Relaxed structures: C2/m TaSb2(20-1) on Fm-3m Yb(100)

2 cells of TaSb2(20-1) on 4 of Yb(100), with [010] along [011]; the film is strained by +4.6% and +3.0% in the plane and −1.7% along its normal. The learned potential PET-MAD placed the film on the substrate, for up to three pairs of terminations. DFT then relaxed up to 6 Å on each side of the interface, with the rest of the substrate held and the rest of the film rigid, and the same atoms of each slab alone.

The interface (24 Sb, 12 Ta and 20 Yb atoms), relaxed in r2SCAN+rVV10:
56
Lattice="3.7827 0 0 0 15.1308 0 0 0 40.32" pbc="T T F"
Yb 3.782 3.774 6.843
Yb 3.782 7.557 6.843
Yb 3.782 11.34 6.843
Yb 3.782 15.122 6.843
Yb 1.889 1.887 9.653
Yb 1.889 5.67 9.653
Yb 1.889 9.453 9.653
Yb 1.889 13.236 9.653
Yb 0 0 12.508
Yb 0 3.783 12.508
Yb 0 7.565 12.508
Yb 0 11.348 12.508
Yb 1.485 1.891 15.227
Yb 1.906 5.677 15.156
Yb 2.285 9.457 15.226
Yb 1.877 13.242 15.158
Yb 3.041 3.738 18.025
Yb 0.523 7.506 17.988
Yb 0.715 11.304 18.023
Yb 3.251 15.075 17.988
Sb 1.015 2.171 19.998
Sb 2.741 9.734 19.997
Sb 2.714 5.905 20.157
Sb 1.044 13.469 20.158
Ta 2.883 0.302 21.183
Ta 0.874 7.867 21.183
Ta 2.828 3.251 22.052
Ta 0.929 10.816 22.052
Sb 0.897 5.392 22.654
Sb 2.86 12.957 22.654
Sb 0.956 1.222 23.132
Sb 2.8 8.788 23.132
Sb 2.823 3.074 25.054
Sb 0.932 10.639 25.054
Sb 0.936 6.369 25.378
Sb 2.827 13.934 25.378
Ta 0.932 0.941 26.001
Ta 2.823 8.506 26.001
Ta 0.935 3.973 27.095
Ta 2.826 11.538 27.095
Sb 2.824 6.11 27.72
Sb 0.933 13.675 27.72
Sb 2.824 1.839 28.046
Sb 0.933 9.404 28.046
Sb 0.931 3.743 29.974
Sb 2.823 11.308 29.974
Sb 2.825 7.076 30.422
Sb 0.934 14.642 30.422
Ta 2.825 1.652 30.968
Ta 0.933 9.217 30.968
Ta 2.821 4.636 31.948
Ta 0.929 12.201 31.948
Sb 0.934 6.737 32.785
Sb 2.825 14.302 32.785
Sb 0.928 2.666 33
Sb 2.819 10.232 33

The strained slab of C2/m TaSb2(20-1) alone (24 Sb and 12 Ta atoms), relaxed in r2SCAN+rVV10:
36
Lattice="3.7827 0 0 0 15.1308 0 0 0 25.92" pbc="T T F"
Sb 0.925 2.314 6.461
Sb 2.817 9.88 6.461
Sb 2.816 5.838 6.668
Sb 0.925 13.403 6.668
Ta 2.817 0.391 7.549
Ta 0.925 7.956 7.549
Ta 2.817 3.245 8.509
Ta 0.926 10.81 8.509
Sb 0.926 5.45 8.997
Sb 2.817 13.015 8.997
Sb 0.926 1.236 9.534
Sb 2.817 8.802 9.534
Sb 2.819 3.132 11.469
Sb 0.928 10.698 11.469
Sb 0.932 6.427 11.794
Sb 2.823 13.992 11.794
Ta 0.928 0.999 12.416
Ta 2.819 8.564 12.416
Ta 0.93 4.031 13.511
Ta 2.822 11.597 13.511
Sb 2.82 6.168 14.136
Sb 0.929 13.733 14.136
Sb 2.82 1.897 14.462
Sb 0.929 9.462 14.462
Sb 0.927 3.801 16.39
Sb 2.819 11.366 16.39
Sb 2.821 7.134 16.837
Sb 0.929 14.7 16.837
Ta 2.821 1.71 17.384
Ta 0.929 9.276 17.384
Ta 2.816 4.694 18.364
Ta 0.925 12.259 18.364
Sb 0.93 6.795 19.201
Sb 2.821 14.36 19.201
Sb 0.924 2.724 19.416
Sb 2.815 10.29 19.416
